Relaxed surfaces of Zn3HgSb8 (P21)

Miller indices refer to the conventional cell with roughly a = 6.0 Å, b = 6.0 Å, c = 21.5 Å, beta = 90.4°. A slab's termination, or an adsorbate's site, needn't be the most stable one. Unless it was free, the lattice is the bulk crystal's, which may come from another functional.

A (001) slab (2 Hg, 16 Sb and 6 Zn atoms), relaxed in r2SCAN with the first 12 atoms held:
24
Lattice="6.0132 0 0 0 5.9958 0 0 0 33.5414" pbc="T T F"
Sb 0.364 1.898 12.515
Hg 2.294 3.895 12.469
Sb 4.339 2.874 14.162
Sb 1.507 5.935 14.212
Zn 3.532 0.886 15.698
Sb 5.407 4.963 15.785
Sb 2.403 1.976 17.829
Zn 0.515 3.882 17.93
Sb 4.542 2.884 19.417
Sb 1.338 5.882 19.453
Zn 5.366 0.884 20.94
Sb 3.477 4.974 21.041
Sb 2.637 1.877 6.903
Zn 0.902 3.657 7.705
Sb 1.446 0.019 8.736
Sb 4.578 2.897 8.665
Zn 5.423 0.943 10.24
Sb 3.566 5.026 10.272
Sb 0.472 1.963 23.087
Zn 2.336 3.89 23.167
Sb 4.431 3.045 24.658
Sb 1.48 5.832 24.719
Hg 3.899 0.623 25.883
Sb 5.731 4.702 26.571

A (10-2) slab (4 Hg, 32 Sb and 12 Zn atoms), relaxed in r2SCAN:
48
Lattice="5.9958 0 0 0 24.5313 0 0 0 24.4325" pbc="T T F"
Sb 3.432 14.488 7.873
Sb 5.995 8.673 7.993
Sb 5.855 21.102 7.993
Sb 3.513 2.337 8.125
Sb 1.105 12.814 8.101
Sb 1.097 0.779 8.242
Hg 1.972 16.747 8.152
Zn 2.149 4.463 8.355
Zn 1.877 10.395 8.784
Zn 1.715 22.828 8.841
Sb 0.837 6.386 9.392
Sb 0.689 18.806 9.375
Sb 4.092 9.513 9.988
Sb 3.921 21.835 9.99
Sb 4.208 15.113 10.539
Sb 4.16 2.849 10.842
Sb 0.237 13.105 10.753
Sb 0.336 0.978 10.934
Zn 5.011 5.321 11.016
Sb 3.068 7.105 11.024
Zn 4.898 17.634 10.952
Sb 2.927 19.416 11.037
Zn 5.23 10.917 11.956
Hg 5.242 23.131 12.101
Hg 2.244 14.27 12.332
Zn 2.232 1.953 12.476
Sb 0.07 5.765 13.408
Zn 2.013 7.549 13.417
Sb 5.925 17.985 13.396
Sb 3.334 11.892 13.498
Zn 1.9 19.767 13.48
Sb 1.162 10.021 13.59
Sb 3.235 24.296 13.679
Sb 1.21 22.288 13.894
Sb 1.094 3.357 14.445
Sb 0.923 15.566 14.443
Sb 3.834 6.484 15.041
Sb 3.687 18.595 15.057
Zn 4.875 2.475 15.649
Zn 4.712 14.573 15.591
Zn 5.147 8.407 16.078
Sb 4.095 12.091 16.191
Sb 4.102 0.056 16.332
Sb 0.515 10.533 16.308
Hg 4.97 20.654 16.281
Sb 2.997 4.196 16.439
Sb 2.857 16.299 16.439
Sb 0.434 22.913 16.559

A (001) slab (2 Hg, 16 Sb and 6 Zn atoms), relaxed in r2SCAN with the first 12 atoms held:
24
Lattice="6.0132 0 0 0 5.9958 0 0 0 33.6912" pbc="T T F"
Sb 0.606 1.965 12.396
Zn 2.482 3.884 12.483
Sb 4.507 2.937 13.969
Sb 1.675 5.871 14.019
Hg 3.719 0.897 15.712
Sb 5.65 4.896 15.666
Sb 2.463 2.051 17.906
Zn 0.592 3.95 17.944
Sb 4.628 2.954 19.45
Sb 1.385 5.952 19.498
Zn 5.421 0.952 21.003
Sb 3.55 5.049 21.041
Sb 2.694 1.822 6.942
Zn 0.955 3.599 7.737
Sb 4.626 2.855 8.704
Sb 1.51 5.948 8.765
Zn 5.49 0.894 10.25
Sb 3.611 4.97 10.35
Hg 2.248 3.926 23.226
Sb 0.355 1.89 23.292
Sb 4.363 2.949 24.917
Sb 1.461 5.914 25.023
Zn 3.847 0.603 25.953
Sb 5.565 4.8 26.749

A (102) slab (4 Hg, 32 Sb and 12 Zn atoms), relaxed in r2SCAN:
48
Lattice="5.9958 0 0 0 24.6614 0 0 0 24.2698" pbc="T T F"
Sb 2.982 16.022 7.82
Sb 2.929 4.062 7.876
Sb 0.465 10.314 8.015
Sb 0.303 22.613 7.975
Sb 3.899 24.173 8.138
Sb 4.064 11.886 8.179
Zn 5.135 20.358 8.196
Zn 5.119 8.185 8.282
Hg 4.82 2.093 8.635
Zn 4.85 14.336 8.707
Sb 3.9 18.33 9.127
Sb 3.863 6.253 9.357
Sb 1.136 3.128 9.906
Sb 1.097 15.234 9.863
Sb 1.121 9.796 10.73
Hg 1.969 19.617 10.72
Sb 0.988 22.19 10.691
Zn 2.004 7.336 10.925
Sb 3.285 11.678 10.87
Sb 0.011 17.613 10.892
Sb 3.171 24.028 10.858
Sb 0.107 5.506 10.975
Zn 2.106 1.607 11.871
Zn 2.237 13.914 11.887
Zn 5.235 10.747 12.382
Zn 5.103 23.055 12.399
Zn 5.002 17.325 13.345
Sb 3.105 19.155 13.295
Sb 0.173 0.633 13.411
Sb 3.009 7.048 13.378
Sb 0.288 12.983 13.399
Sb 4.119 14.866 13.54
Sb 3.985 2.471 13.578
Hg 4.966 5.044 13.55
Sb 4.095 9.427 14.407
Sb 4.134 21.533 14.364
Sb 0.865 18.409 14.912
Sb 0.902 6.332 15.142
Zn 1.852 10.325 15.563
Hg 1.822 22.568 15.635
Zn 2.121 16.476 15.988
Sb 0.901 0.488 16.131
Zn 2.137 4.303 16.074
Sb 1.066 12.775 16.09
Sb 3.301 2.048 16.294
Sb 3.463 14.348 16.255
Sb 5.98 8.639 16.45
Sb 5.927 20.599 16.394

A (103) slab (6 Hg, 48 Sb and 18 Zn atoms), relaxed in r2SCAN with the first 28 atoms held:
72
Lattice="5.9958 0 0 0 28.1172 0 0 0 28.1392" pbc="T T F"
Zn 2.112 3.052 11.445
Sb 3.122 15.1 11.728
Sb 0.124 1.358 11.822
Zn 5.11 13.406 12.106
Sb 4.098 17.674 12.22
Zn 5.112 6.705 12.305
Sb 4.02 11.05 12.622
Sb 0.114 9.123 12.859
Sb 3.042 23.354 12.997
Sb 0.947 21.443 13.203
Zn 2.046 25.781 13.533
Sb 1.033 14.552 13.593
Hg 2.101 18.957 13.663
Sb 3.059 3.227 13.95
Sb 0.061 17.117 14.189
Hg 5.099 1.387 14.477
Sb 4.031 5.792 14.546
Zn 5.043 22.681 14.606
Sb 3.945 27.019 14.936
Sb 0.044 25.107 15.142
Sb 3.112 11.221 15.28
Sb 1.022 9.294 15.518
Zn 2.114 13.639 15.834
Sb 1.1 2.671 15.919
Zn 2.112 6.938 16.034
Sb 3.122 18.986 16.317
Sb 0.124 5.244 16.411
Zn 5.11 17.293 16.694
Sb 3 11.074 6.899
Sb 4.304 13.533 7.321
Sb 4.024 7.052 8.01
Zn 4.83 9.563 8.045
Sb 0.46 5.531 8.126
Sb 3.284 19.058 8.276
Zn 5.148 3.449 8.65
Hg 2.243 14.613 8.737
Sb 1.079 10.619 9.007
Sb 2.859 27.425 9.042
Sb 1.464 17.258 9.293
Zn 2.365 21.16 9.453
Sb 0.016 13.143 9.576
Sb 3.899 1.721 10.046
Zn 5.256 18.567 10.012
Hg 4.831 25.821 10.173
Sb 3.981 23.096 10.334
Sb -0.001 21.106 10.611
Sb 3.186 7.342 10.674
Sb 1.062 5.427 10.907
Zn 2.123 9.737 11.242
Sb 1.144 26.92 11.29
Sb 4.142 21.542 16.849
Zn 5.121 10.607 16.897
Sb 4.06 14.918 17.232
Sb 0.188 13.002 17.466
Sb 2.997 27.355 17.528
Sb 0.983 25.366 17.805
Hg 1.833 22.64 17.966
Zn 2.259 1.777 18.127
Sb 0.901 18.623 18.093
Sb 3.013 7.201 18.564
Zn 5.363 27.302 18.686
Sb 4.462 3.086 18.846
Sb 4.077 9.725 19.132
Sb 5.857 21.036 19.097
Hg 5.241 5.731 19.402
Zn 2.15 16.895 19.489
Sb 0.286 1.286 19.863
Sb 3.458 14.813 20.014
Zn 1.832 10.782 20.094
Sb 1.026 13.292 20.13
Sb 1.306 6.811 20.818
Sb 0.002 9.27 21.24
